Relaxed point defects in Pr2PdSnO7 (Imma)

Each is one defect in a periodic cell, named by the atoms that it adds and removes. Nearby atoms may have rearranged, and its site needn't be the most stable one. Unless it was free, the lattice is the bulk crystal's, which may come from another functional.

One O vacancy (O55Pd8Pr16Sn8), relaxed in PBEsol:
87
Lattice="-7.4499 -7.4509 0 7.4499 0 -10.4995 14.8997 -14.9019 -20.999" pbc="T T T"
O 20.82 -14.603 -30.204
O 14.9 -16.775 -27.56
O 17.091 -14.627 -27.557
Pd 18.607 -14.918 -26.263
Pr 14.9 -14.91 -26.249
O 11.139 -20.49 -25.438
O 12.684 -18.323 -24.979
O 17.102 -15.197 -24.936
O 17.102 -10.881 -24.936
O 14.9 -16.779 -24.516
Sn 13.043 -16.787 -23.611
Pr 13.079 -13.039 -23.591
Pr 16.721 -13.039 -23.591
O 11.175 -16.765 -22.716
O 8.968 -18.318 -22.291
O 13.381 -15.211 -22.291
O 13.381 -10.867 -22.291
O 14.9 -13.039 -21.861
Pd 7.45 -18.631 -20.992
Pr 11.14 -14.894 -21
O 7.45 -16.824 -20.142
O 8.98 -18.926 -19.704
O 11.175 -16.765 -19.696
O 8.968 -14.613 -19.695
O 13.37 -11.475 -19.704
O 13.382 -7.162 -19.695
O 11.168 -13.039 -19.272
Pr 9.301 -16.772 -18.396
Sn 5.592 -13.039 -18.372
Sn 9.308 -13.039 -18.372
Sn 13.032 -13.039 -18.376
Pr 13.048 -9.322 -18.396
O 7.45 -13.039 -17.468
O 5.236 -18.911 -17.059
O 5.259 -14.627 -17.057
O 9.641 -11.451 -17.057
O 9.664 -7.167 -17.059
O 11.175 -9.314 -16.6
Pd 3.743 -14.918 -15.764
Pd 11.157 -11.161 -15.764
Pr 7.45 -11.168 -15.75
O 3.761 -13.039 -14.939
O 7.45 -13.039 -14.451
O 9.665 -7.755 -14.479
O 5.248 -15.197 -14.436
O 5.248 -10.881 -14.436
O 7.45 -5.588 -14.39
O 7.45 -9.299 -14.017
Pr 1.995 -13.039 -13.282
Sn 1.857 -16.742 -13.112
Sn 1.857 -9.336 -13.112
Sn 5.593 -9.291 -13.112
O 3.725 -9.314 -12.217
O 1.506 -15.079 -11.858
O 1.506 -10.999 -11.858
O 5.944 -7.628 -11.858
O 5.944 -3.548 -11.858
O 3.741 -13.039 -11.824
Pr 3.69 -11.185 -10.501
Pd 0 -7.448 -10.492
Pr 3.759 -7.443 -10.501
Pd 7.45 -7.407 -10.508
Pd 7.45 -3.77 -10.508
Pr 3.759 -3.734 -10.501
O 0 -9.254 -9.642
O 1.518 -11.466 -9.196
O 3.725 -9.314 -9.196
O 1.53 -7.152 -9.205
O 5.932 -4.015 -9.196
O 3.731 -5.588 -8.773
Pr 1.852 -9.306 -7.896
Sn 1.868 -5.588 -7.877
Pr 5.598 -1.855 -7.896
O 0 -5.588 -6.967
O -2.191 -11.451 -6.558
O 0 -9.303 -6.561
O -2.214 -7.167 -6.559
O 2.214 -4.01 -6.559
O 3.725 -1.863 -6.1
Pd -3.707 -11.161 -5.264
Pr 0 -7.45 -5.252
Pr 0 -3.726 -5.252
O -2.215 -7.755 -3.98
O 2.215 -3.422 -3.98
Pr -1.995 -5.588 -2.783
O -5.932 -7.76 -1.292
O -3.741 -5.588 -1.325
